Relaxed structures from a DFT study of CaF2 (Fm-3m); fluorite-type structure, in shear on (001) along [110]

They can include metastable forms, forms that only their symmetry keeps from distorting, and reference structures, such as a clean host or a free molecule. Many lattices were held, and may come from another functional.

The crystal (CaF2), relaxed in r2SCAN with its shear strain held at 1.4% and its other strains free:
{"group": "C2/m", "cell": {"a": 6.613, "b": 3.843, "c": 3.844, "beta": 124.73}, "sites": [["Ca", "2a", 0, 0, 0], ["F", "4i", 0.25, 0.5, 0.2513]]}

The crystal (CaF2), relaxed in r2SCAN with its shear strain held at 3.5% and its other strains free:
{"group": "C2/m", "cell": {"a": 6.55, "b": 3.843, "c": 3.844, "beta": 123.91}, "sites": [["Ca", "2a", 0, 0, 0], ["F", "4i", 0.2498, 0.5, 0.2531]]}

The crystal (CaF2), relaxed in r2SCAN with its shear strain held at 7% and its other strains free:
{"group": "C2/m", "cell": {"a": 6.45, "b": 3.843, "c": 3.848, "beta": 122.52}, "sites": [["Ca", "2a", 0, 0, 0], ["F", "4i", 0.2489, 0.5, 0.2556]]}

The crystal (CaF2), relaxed in r2SCAN with its shear strain held at 10.5% and its other strains free:
{"group": "C2/m", "cell": {"a": 6.357, "b": 3.843, "c": 3.855, "beta": 121.1}, "sites": [["Ca", "2a", 0, 0, 0], ["F", "4i", 0.2475, 0.5, 0.2575]]}

The crystal (CaF2), relaxed in r2SCAN with its shear strain held at 14% and its other strains free:
{"group": "C2/m", "cell": {"a": 6.271, "b": 3.843, "c": 3.863, "beta": 119.65}, "sites": [["Ca", "2a", 0, 0, 0], ["F", "4i", 0.2454, 0.5, 0.2586]]}

The crystal (CaF2), relaxed in r2SCAN with its shear strain held at 17.5% and its other strains free:
{"group": "C2/m", "cell": {"a": 6.195, "b": 3.842, "c": 3.874, "beta": 118.15}, "sites": [["Ca", "2a", 0, 0, 0], ["F", "4i", 0.2428, 0.5, 0.259]]}

The crystal (CaF2), relaxed in r2SCAN with its shear strain held at 21% and its other strains free:
{"group": "C2/m", "cell": {"a": 6.132, "b": 3.836, "c": 3.89, "beta": 116.63}, "sites": [["Ca", "2a", 0, 0, 0], ["F", "4i", 0.2396, 0.5, 0.2584]]}

The crystal (CaF2), relaxed in r2SCAN with its shear strain held at 24.5% and its other strains free:
{"group": "C2/m", "cell": {"a": 6.083, "b": 3.824, "c": 3.913, "beta": 115.11}, "sites": [["Ca", "2a", 0, 0, 0], ["F", "4i", 0.236, 0.5, 0.2567]]}

The crystal (CaF2), relaxed in r2SCAN with its shear strain held at 28% and its other strains free:
{"group": "C2/m", "cell": {"a": 6.054, "b": 3.807, "c": 3.947, "beta": 113.61}, "sites": [["Ca", "2a", 0, 0, 0], ["F", "4i", 0.2321, 0.5, 0.2538]]}

The crystal (CaF2), relaxed in r2SCAN with its shear strain held at 31.5% and its other strains free:
{"group": "C2/m", "cell": {"a": 6.043, "b": 3.783, "c": 3.99, "beta": 112.15}, "sites": [["Ca", "2a", 0, 0, 0], ["F", "4i", 0.2279, 0.5, 0.2497]]}

The crystal (CaF2), relaxed in r2SCAN with its shear strain held at 26.11% and its other strains free:
{"group": "C2/m", "cell": {"a": 6.069, "b": 3.816, "c": 3.931, "beta": 114.45}, "sites": [["Ca", "2a", 0, 0, 0], ["F", "4i", 0.2343, 0.5, 0.2554]]}

The crystal (CaF2), relaxed in PBEsol with its shear strain held at 1.4% and its other strains free:
{"group": "C2/m", "cell": {"a": 6.592, "b": 3.831, "c": 3.831, "beta": 124.73}, "sites": [["Ca", "2a", 0, 0, 0], ["F", "4i", 0.25, 0.5, 0.2513]]}

The crystal (CaF2), relaxed in PBEsol with its shear strain held at 3.5% and its other strains free:
{"group": "C2/m", "cell": {"a": 6.529, "b": 3.831, "c": 3.832, "beta": 123.91}, "sites": [["Ca", "2a", 0, 0, 0], ["F", "4i", 0.2497, 0.5, 0.253]]}

The crystal (CaF2), relaxed in PBEsol with its shear strain held at 7% and its other strains free:
{"group": "C2/m", "cell": {"a": 6.43, "b": 3.83, "c": 3.837, "beta": 122.53}, "sites": [["Ca", "2a", 0, 0, 0], ["F", "4i", 0.2489, 0.5, 0.2553]]}

The crystal (CaF2), relaxed in PBEsol with its shear strain held at 10.5% and its other strains free:
{"group": "C2/m", "cell": {"a": 6.339, "b": 3.829, "c": 3.845, "beta": 121.12}, "sites": [["Ca", "2a", 0, 0, 0], ["F", "4i", 0.2475, 0.5, 0.257]]}

The crystal (CaF2), relaxed in PBEsol with its shear strain held at 14% and its other strains free:
{"group": "C2/m", "cell": {"a": 6.256, "b": 3.826, "c": 3.858, "beta": 119.69}, "sites": [["Ca", "2a", 0, 0, 0], ["F", "4i", 0.2455, 0.5, 0.2578]]}

The crystal (CaF2), relaxed in PBEsol with its shear strain held at 17.5% and its other strains free:
{"group": "C2/m", "cell": {"a": 6.185, "b": 3.82, "c": 3.875, "beta": 118.24}, "sites": [["Ca", "2a", 0, 0, 0], ["F", "4i", 0.2431, 0.5, 0.2578]]}

The crystal (CaF2), relaxed in PBEsol with its shear strain held at 21% and its other strains free:
{"group": "C2/m", "cell": {"a": 6.126, "b": 3.811, "c": 3.899, "beta": 116.79}, "sites": [["Ca", "2a", 0, 0, 0], ["F", "4i", 0.2401, 0.5, 0.2568]]}

The crystal (CaF2), relaxed in PBEsol with its shear strain held at 28% and its other strains free:
{"group": "C2/m", "cell": {"a": 6.064, "b": 3.767, "c": 3.988, "beta": 114.05}, "sites": [["Ca", "2a", 0, 0, 0], ["F", "4i", 0.2336, 0.5, 0.2508]]}

The crystal (CaF2), relaxed in PBEsol with its shear strain held at 24.5% and its other strains free:
{"group": "C2/m", "cell": {"a": 6.088, "b": 3.79, "c": 3.938, "beta": 115.4}, "sites": [["Ca", "2a", 0, 0, 0], ["F", "4i", 0.237, 0.5, 0.2543]]}

The crystal (CaF2), relaxed in RPBE with its shear strain held at 1.4% and its other strains free:
{"group": "C2/m", "cell": {"a": 6.824, "b": 3.965, "c": 3.966, "beta": 124.73}, "sites": [["Ca", "2a", 0, 0, 0], ["F", "4i", 0.25, 0.5, 0.2506]]}

The crystal (CaF2), relaxed in RPBE with its shear strain held at 3.5% and its other strains free:
{"group": "C2/m", "cell": {"a": 6.76, "b": 3.964, "c": 3.969, "beta": 123.92}, "sites": [["Ca", "2a", 0, 0, 0], ["F", "4i", 0.2497, 0.5, 0.2515]]}

The crystal (CaF2), relaxed in RPBE with its shear strain held at 7% and its other strains free:
{"group": "C2/m", "cell": {"a": 6.662, "b": 3.959, "c": 3.981, "beta": 122.59}, "sites": [["Ca", "2a", 0, 0, 0], ["F", "4i", 0.249, 0.5, 0.2524]]}

The crystal (CaF2), relaxed in RPBE with its shear strain held at 10.5% and its other strains free:
{"group": "C2/m", "cell": {"a": 6.576, "b": 3.948, "c": 4.004, "beta": 121.28}, "sites": [["Ca", "2a", 0, 0, 0], ["F", "4i", 0.2479, 0.5, 0.2525]]}

The crystal (CaF2), relaxed in RPBE with its shear strain held at 14% and its other strains free:
{"group": "C2/m", "cell": {"a": 6.503, "b": 3.933, "c": 4.037, "beta": 120.0}, "sites": [["Ca", "2a", 0, 0, 0], ["F", "4i", 0.2464, 0.5, 0.2516]]}

The crystal (CaF2), relaxed in RPBE with its shear strain held at 17.5% and its other strains free:
{"group": "C2/m", "cell": {"a": 6.446, "b": 3.91, "c": 4.086, "beta": 118.79}, "sites": [["Ca", "2a", 0, 0, 0], ["F", "4i", 0.2445, 0.5, 0.2495]]}

The crystal (CaF2), relaxed in RPBE with its shear strain held at 21% and its other strains free:
{"group": "C2/m", "cell": {"a": 6.405, "b": 3.88, "c": 4.153, "beta": 117.68}, "sites": [["Ca", "2a", 0, 0, 0], ["F", "4i", 0.2425, 0.5, 0.2463]]}

The crystal (CaF2), relaxed in RPBE with its shear strain held at 24.5% and its other strains free:
{"group": "C2/m", "cell": {"a": 6.378, "b": 3.848, "c": 4.237, "beta": 116.67}, "sites": [["Ca", "2a", 0, 0, 0], ["F", "4i", 0.2403, 0.5, 0.242]]}

The crystal (CaF2), relaxed in RPBE with its shear strain held at 22.75% and its other strains free:
{"group": "C2/m", "cell": {"a": 6.39, "b": 3.864, "c": 4.193, "beta": 117.17}, "sites": [["Ca", "2a", 0, 0, 0], ["F", "4i", 0.2414, 0.5, 0.2442]]}

The crystal (CaF2), relaxed in RPBE with its shear strain held at 19.6% and its other strains free:
{"group": "C2/m", "cell": {"a": 6.42, "b": 3.892, "c": 4.125, "beta": 118.12}, "sites": [["Ca", "2a", 0, 0, 0], ["F", "4i", 0.2433, 0.5, 0.2476]]}
